Relaxed crystal structures

Ag3Te2 (P-421m), relaxed in r2SCAN+rVV10:
{"group": "P-42_1m", "cell": {"a": 6.953, "c": 5.267}, "sites": [["Ag", "2a", 0, 0, 0], ["Ag", "4e", 0.1479, 0.6479, 0.2252], ["Te", "4e", 0.2535, 0.7535, 0.721]]}

Ag2HgGeS4 (Pc), relaxed in r2SCAN+rVV10:
{"group": "Pc", "cell": {"a": 6.633, "b": 6.887, "c": 10.334, "beta": 129.57}, "sites": [["Ag", "2a", 0, 0.1523, 0], ["Ag", "2a", 0.2234, 0.3134, 0.7546], ["Hg", "2a", 0.7134, 0.3076, 0.2362], ["Ge", "2a", 0.4884, 0.1838, 0.4973], ["S", "2a", 0.1565, 0.1836, 0.5], ["S", "2a", 0.3631, 0.3361, 0.2659], ["S", "2a", 0.608, 0.116, 0.991], ["S", "2a", 0.8254, 0.3325, 0.7295]]}

Ag2GeTe3 (Imm2), relaxed in r2SCAN+rVV10:
{"group": "Imm2", "cell": {"a": 4.441, "b": 13.141, "c": 6.329}, "sites": [["Ag", "4d", 0, 0.3372, 0], ["Ge", "2a", 0, 0, 0.0272], ["Te", "2b", 0, 0.5, 0.2775], ["Te", "4d", 0, 0.1644, 0.2483]]}

AgGe4Te5 (I4/mmm), relaxed in r2SCAN+rVV10:
{"group": "I4/mmm", "cell": {"a": 4.152, "c": 29.661}, "sites": [["Ag", "2a", 0, 0, 0], ["Ge", "4e", 0, 0, 0.1983], ["Ge", "4e", 0, 0, 0.4004], ["Te", "2b", 0, 0, 0.5], ["Te", "4e", 0, 0, 0.1009], ["Te", "4e", 0, 0, 0.3002]]}
